Relaxed structures from a DFT study of CHF3 adsorbed on fluorinated wurtzite ZnO(10-10), with 11.9 F per nm²

They can include metastable forms and reference structures, such as a clean host or a free molecule. Learned potentials proposed many of the starting structures, and made any amorphous part.

A slab (CF35HO48Zn64), relaxed in r2SCAN+rVV10 with the first 72 atoms held:
149
Lattice="12.9027 0 0 0 10.3924 0 0 0 30" pbc="T T F"
F 0.228 5.084 5
F 6.679 5.086 5.002
F 0.231 10.291 5
F 6.679 10.28 5.001
F 3.348 4.795 5.56
F 9.8 4.792 5.567
F 3.35 9.99 5.565
F 9.803 9.985 5.575
Zn 5.143 0.086 6.165
Zn 11.598 0.092 6.163
Zn 5.142 5.278 6.165
Zn 11.596 5.282 6.166
Zn 1.609 5.006 6.352
Zn 8.059 5.004 6.354
Zn 1.609 10.204 6.354
Zn 8.057 10.197 6.355
O 4.894 1.881 6.752
O 11.345 1.885 6.753
O 4.891 7.072 6.755
O 11.343 7.074 6.755
F 1.657 1.815 6.924
F 8.106 1.809 6.923
F 1.655 7.01 6.924
F 8.105 7.008 6.924
Zn 6.365 2.623 7.646
Zn 12.816 2.628 7.646
O 0.067 4.546 7.565
O 6.515 4.541 7.564
Zn 6.362 7.818 7.645
Zn 12.815 7.821 7.645
O 0.065 9.74 7.562
O 6.511 9.736 7.564
Zn 3.394 2.386 7.68
Zn 9.843 2.387 7.68
Zn 3.392 7.582 7.68
Zn 9.842 7.583 7.68
F 2.96 4.326 7.984
F 9.396 4.321 7.989
F 2.952 9.521 7.987
F 9.393 9.515 7.994
Zn 0.012 5.168 9.414
Zn 6.463 5.165 9.413
Zn 0.011 10.362 9.412
Zn 6.462 10.361 9.413
O 0.015 1.943 9.505
O 6.466 1.941 9.506
O 0.015 7.141 9.506
O 6.466 7.138 9.506
O 3.229 1.921 9.574
O 9.68 1.92 9.573
O 3.228 7.118 9.574
O 9.68 7.115 9.574
Zn 3.212 5.186 9.766
Zn 9.664 5.185 9.766
Zn 3.213 10.382 9.767
Zn 9.664 10.382 9.767
Zn 1.595 2.583 10.441
Zn 4.875 2.57 10.447
Zn 8.046 2.583 10.441
Zn 11.327 2.569 10.447
Zn 1.595 7.781 10.441
Zn 4.876 7.765 10.447
Zn 8.047 7.78 10.441
Zn 11.326 7.766 10.447
O 1.552 4.545 10.519
O 4.884 4.542 10.481
O 8.002 4.544 10.52
O 11.336 4.541 10.481
O 1.551 9.742 10.519
O 4.884 9.737 10.481
O 8.002 9.741 10.52
O 11.336 9.738 10.481
O 1.545 1.961 12.315
O 4.895 1.96 12.345
O 8.001 1.967 12.311
Zn 4.904 5.178 12.345
Zn 11.36 5.172 12.348
O 11.346 7.148 12.345
O 1.549 7.157 12.313
O 4.894 7.152 12.343
O 8.001 7.162 12.31
Zn 4.914 10.378 12.341
Zn 11.353 10.376 12.345
Zn 8.016 0.004 12.372
O 11.348 1.959 12.351
Zn 1.567 5.192 12.377
Zn 8.015 5.199 12.371
Zn 1.568 10.388 12.377
Zn 3.215 7.803 13.049
Zn 9.669 7.804 13.043
Zn 3.213 2.595 13.054
Zn 9.668 2.605 13.05
O 3.237 4.535 13.202
O 9.681 4.544 13.2
O 3.247 9.741 13.19
O 9.68 9.741 13.199
O 0.01 4.532 13.332
O 6.46 4.557 13.338
O 0.003 9.751 13.329
O 6.462 9.752 13.341
Zn 6.467 2.587 13.425
Zn 0.014 7.782 13.429
Zn 6.466 7.781 13.421
Zn 0.019 2.562 13.453
F 2.957 1.751 14.842
F 9.41 1.752 14.836
F 2.987 6.938 14.831
F 9.403 6.962 14.831
Zn 3.411 4.985 15.093
Zn 9.831 5.013 15.088
Zn 3.418 10.205 15.083
Zn 9.839 10.197 15.093
Zn 6.364 0.048 15.195
Zn 12.816 0.04 15.198
Zn 6.362 5.248 15.191
Zn 12.815 5.207 15.187
O 0.067 1.954 15.324
O 6.522 1.965 15.274
O 0.065 7.125 15.271
O 6.517 7.165 15.273
F 1.675 9.534 15.713
F 1.677 4.433 15.855
F 8.111 4.433 15.884
F 8.115 9.632 15.893
O 11.325 9.648 16.013
O 4.886 4.505 16.074
O 11.305 4.521 16.055
O 4.88 9.703 16.071
Zn 1.616 7.612 16.441
Zn 1.61 2.446 16.528
Zn 8.07 2.435 16.471
Zn 8.06 7.634 16.476
Zn 11.58 7.864 16.616
Zn 5.151 2.713 16.662
Zn 11.583 2.743 16.684
Zn 5.133 7.906 16.654
F 3.363 2.236 17.275
F 9.804 2.215 17.271
F 3.338 7.431 17.27
F 9.798 7.402 17.267
F 6.691 2.539 17.827
F 0.238 2.864 17.824
F 6.673 7.739 17.824
F 0.234 7.814 17.808
F 1.23 0.268 18.056
F 12.062 0.382 18.721
C 0.404 0.12 19.134
H 0.484 9.491 19.501
F 0.758 1.013 20.047

A slab (CF35HO48Zn64), relaxed in r2SCAN+rVV10 with the first 72 atoms held:
149
Lattice="12.9027 0 0 0 10.3924 0 0 0 30" pbc="T T F"
F 0.228 5.084 5
F 6.679 5.086 5.002
F 0.231 10.291 5
F 6.679 10.28 5.001
F 3.348 4.795 5.56
F 9.8 4.792 5.567
F 3.35 9.99 5.565
F 9.803 9.985 5.575
Zn 5.143 0.086 6.165
Zn 11.598 0.092 6.163
Zn 5.142 5.278 6.165
Zn 11.596 5.282 6.166
Zn 1.609 5.006 6.352
Zn 8.059 5.004 6.354
Zn 1.609 10.204 6.354
Zn 8.057 10.197 6.355
O 4.894 1.881 6.752
O 11.345 1.885 6.753
O 4.891 7.072 6.755
O 11.343 7.074 6.755
F 1.657 1.815 6.924
F 8.106 1.809 6.923
F 1.655 7.01 6.924
F 8.105 7.008 6.924
Zn 6.365 2.623 7.646
Zn 12.816 2.628 7.646
O 0.067 4.546 7.565
O 6.515 4.541 7.564
Zn 6.362 7.818 7.645
Zn 12.815 7.821 7.645
O 0.065 9.74 7.562
O 6.511 9.736 7.564
Zn 3.394 2.386 7.68
Zn 9.843 2.387 7.68
Zn 3.392 7.582 7.68
Zn 9.842 7.583 7.68
F 2.96 4.326 7.984
F 9.396 4.321 7.989
F 2.952 9.521 7.987
F 9.393 9.515 7.994
Zn 0.012 5.168 9.414
Zn 6.463 5.165 9.413
Zn 0.011 10.362 9.412
Zn 6.462 10.361 9.413
O 0.015 1.943 9.505
O 6.466 1.941 9.506
O 0.015 7.141 9.506
O 6.466 7.138 9.506
O 3.229 1.921 9.574
O 9.68 1.92 9.573
O 3.228 7.118 9.574
O 9.68 7.115 9.574
Zn 3.212 5.186 9.766
Zn 9.664 5.185 9.766
Zn 3.213 10.382 9.767
Zn 9.664 10.382 9.767
Zn 1.595 2.583 10.441
Zn 4.875 2.57 10.447
Zn 8.046 2.583 10.441
Zn 11.327 2.569 10.447
Zn 1.595 7.781 10.441
Zn 4.876 7.765 10.447
Zn 8.047 7.78 10.441
Zn 11.326 7.766 10.447
O 1.552 4.545 10.519
O 4.884 4.542 10.481
O 8.002 4.544 10.52
O 11.336 4.541 10.481
O 1.551 9.742 10.519
O 4.884 9.737 10.481
O 8.002 9.741 10.52
O 11.336 9.738 10.481
O 1.549 1.966 12.309
O 4.894 1.952 12.344
O 8 1.959 12.311
O 11.345 1.955 12.343
Zn 4.901 5.179 12.345
Zn 11.365 5.181 12.341
O 1.551 7.162 12.311
O 7.999 7.157 12.316
O 11.346 7.156 12.346
Zn 4.909 10.368 12.348
Zn 11.354 10.372 12.347
Zn 1.566 0.003 12.371
Zn 1.566 5.199 12.373
Zn 8.02 5.191 12.376
O 4.895 7.155 12.35
Zn 8.019 10.387 12.379
Zn 3.218 2.605 13.044
Zn 9.665 2.603 13.048
Zn 3.217 7.802 13.051
Zn 9.666 7.791 13.058
O 3.23 4.543 13.202
O 9.698 4.542 13.19
O 3.231 9.74 13.202
O 9.688 9.73 13.207
O 0.011 4.555 13.34
O 6.454 4.553 13.327
O 6.461 9.732 13.336
O 0.009 9.752 13.337
Zn 0.015 2.584 13.421
Zn 6.467 2.583 13.428
Zn 0.017 7.782 13.424
Zn 6.47 7.763 13.445
F 9.427 1.74 14.827
F 2.946 1.76 14.829
F 2.966 6.948 14.837
F 9.414 6.938 14.848
Zn 3.392 4.996 15.096
Zn 9.871 4.992 15.083
Zn 3.383 10.21 15.093
Zn 9.855 10.187 15.101
Zn 6.359 0.03 15.189
Zn 12.815 0.053 15.189
Zn 6.369 5.222 15.195
Zn 12.816 5.242 15.195
O 6.513 1.943 15.269
O 0.067 1.97 15.273
O 6.521 7.141 15.31
O 0.072 7.16 15.273
F 8.127 4.336 15.726
F 1.665 4.436 15.89
F 1.661 9.626 15.884
F 8.12 9.623 15.862
O 4.875 4.472 16.036
O 4.86 9.698 16.048
O 11.334 4.507 16.077
O 11.338 9.702 16.068
Zn 1.612 2.438 16.475
Zn 8.067 2.411 16.46
Zn 1.619 7.629 16.472
Zn 8.064 7.631 16.499
Zn 5.142 2.695 16.657
Zn 11.59 2.709 16.658
Zn 5.128 7.914 16.65
Zn 11.602 7.912 16.659
F 3.348 2.208 17.263
F 9.802 2.213 17.261
F 3.353 7.408 17.272
F 9.807 7.464 17.283
F 0.228 2.542 17.826
F 6.689 2.544 17.817
F 0.238 7.734 17.826
F 6.679 7.97 17.83
F 7.796 5.46 18.084
F 5.752 5.391 18.821
C 7.022 5.551 19.205
H 7.171 6.521 19.674
F 7.361 4.55 20.007

A slab (CF35HO48Zn64), relaxed in r2SCAN+rVV10 with the first 72 atoms held:
149
Lattice="12.9027 0 0 0 10.3924 0 0 0 30" pbc="T T F"
F 0.228 5.084 5
F 6.679 5.086 5.002
F 0.231 10.291 5
F 6.679 10.28 5.001
F 3.348 4.795 5.56
F 9.8 4.792 5.567
F 3.35 9.99 5.565
F 9.803 9.985 5.575
Zn 5.143 0.086 6.165
Zn 11.598 0.092 6.163
Zn 5.142 5.278 6.165
Zn 11.596 5.282 6.166
Zn 1.609 5.006 6.352
Zn 8.059 5.004 6.354
Zn 1.609 10.204 6.354
Zn 8.057 10.197 6.355
O 4.894 1.881 6.752
O 11.345 1.885 6.753
O 4.891 7.072 6.755
O 11.343 7.074 6.755
F 1.657 1.815 6.924
F 8.106 1.809 6.923
F 1.655 7.01 6.924
F 8.105 7.008 6.924
Zn 6.365 2.623 7.646
Zn 12.816 2.628 7.646
O 0.067 4.546 7.565
O 6.515 4.541 7.564
Zn 6.362 7.818 7.645
Zn 12.815 7.821 7.645
O 0.065 9.74 7.562
O 6.511 9.736 7.564
Zn 3.394 2.386 7.68
Zn 9.843 2.387 7.68
Zn 3.392 7.582 7.68
Zn 9.842 7.583 7.68
F 2.96 4.326 7.984
F 9.396 4.321 7.989
F 2.952 9.521 7.987
F 9.393 9.515 7.994
Zn 0.012 5.168 9.414
Zn 6.463 5.165 9.413
Zn 0.011 10.362 9.412
Zn 6.462 10.361 9.413
O 0.015 1.943 9.505
O 6.466 1.941 9.506
O 0.015 7.141 9.506
O 6.466 7.138 9.506
O 3.229 1.921 9.574
O 9.68 1.92 9.573
O 3.228 7.118 9.574
O 9.68 7.115 9.574
Zn 3.212 5.186 9.766
Zn 9.664 5.185 9.766
Zn 3.213 10.382 9.767
Zn 9.664 10.382 9.767
Zn 1.595 2.583 10.441
Zn 4.875 2.57 10.447
Zn 8.046 2.583 10.441
Zn 11.327 2.569 10.447
Zn 1.595 7.781 10.441
Zn 4.876 7.765 10.447
Zn 8.047 7.78 10.441
Zn 11.326 7.766 10.447
O 1.552 4.545 10.519
O 4.884 4.542 10.481
O 8.002 4.544 10.52
O 11.336 4.541 10.481
O 1.551 9.742 10.519
O 4.884 9.737 10.481
O 8.002 9.741 10.52
O 11.336 9.738 10.481
O 1.551 1.965 12.311
O 4.892 1.958 12.347
O 8.003 1.958 12.317
O 11.347 1.962 12.348
Zn 4.907 5.173 12.347
Zn 11.353 5.174 12.348
O 4.891 7.148 12.342
O 1.549 7.164 12.309
O 8 7.154 12.31
O 11.345 7.15 12.344
Zn 4.894 10.376 12.342
Zn 11.369 10.38 12.34
Zn 1.569 0.002 12.376
Zn 1.568 5.201 12.371
Zn 8.022 5.19 12.379
Zn 8.018 10.384 12.377
Zn 3.217 7.801 13.048
Zn 9.665 7.8 13.046
Zn 3.215 2.607 13.053
Zn 9.666 2.589 13.066
O 3.232 4.545 13.206
O 9.689 4.528 13.21
O 3.231 9.738 13.214
O 9.701 9.739 13.184
O 6.461 4.536 13.332
O 0.011 4.558 13.336
O 6.446 9.746 13.319
O 0.012 9.755 13.344
Zn 0.019 2.588 13.427
Zn 6.468 2.568 13.436
Zn 0.014 7.784 13.421
Zn 6.465 7.777 13.425
F 2.965 1.75 14.836
F 9.417 6.93 14.822
F 2.952 6.953 14.832
F 9.422 1.737 14.865
Zn 3.389 5.01 15.098
Zn 9.857 4.989 15.104
Zn 3.402 10.194 15.108
Zn 9.871 10.174 15.082
Zn 6.365 0.026 15.183
Zn 12.817 0.05 15.199
Zn 6.356 5.22 15.185
Zn 12.823 5.26 15.185
O 6.522 1.944 15.296
O 0.073 1.969 15.277
O 6.499 7.134 15.265
O 0.07 7.176 15.274
F 8.117 9.492 15.657
F 1.663 4.431 15.884
F 8.118 4.427 15.861
F 1.668 9.638 15.894
O 4.864 4.494 16.054
O 11.346 4.521 16.067
O 4.883 9.689 16.068
O 11.334 9.71 16.084
Zn 8.066 7.596 16.45
Zn 1.625 2.434 16.473
Zn 8.066 2.428 16.481
Zn 1.615 7.64 16.477
Zn 5.14 2.713 16.66
Zn 11.614 2.734 16.663
Zn 5.146 7.894 16.653
Zn 11.593 7.913 16.669
F 3.359 2.207 17.27
F 9.811 2.336 17.304
F 3.353 7.414 17.261
F 9.802 7.411 17.254
F 0.246 2.545 17.83
F 6.689 2.714 17.837
F 0.233 7.741 17.829
F 6.697 7.74 17.81
F 8.023 0.307 17.904
C 8.349 0.54 19.218
H 8.376 1.614 19.397
F 9.531 10.362 19.43
F 7.432 10.33 19.96
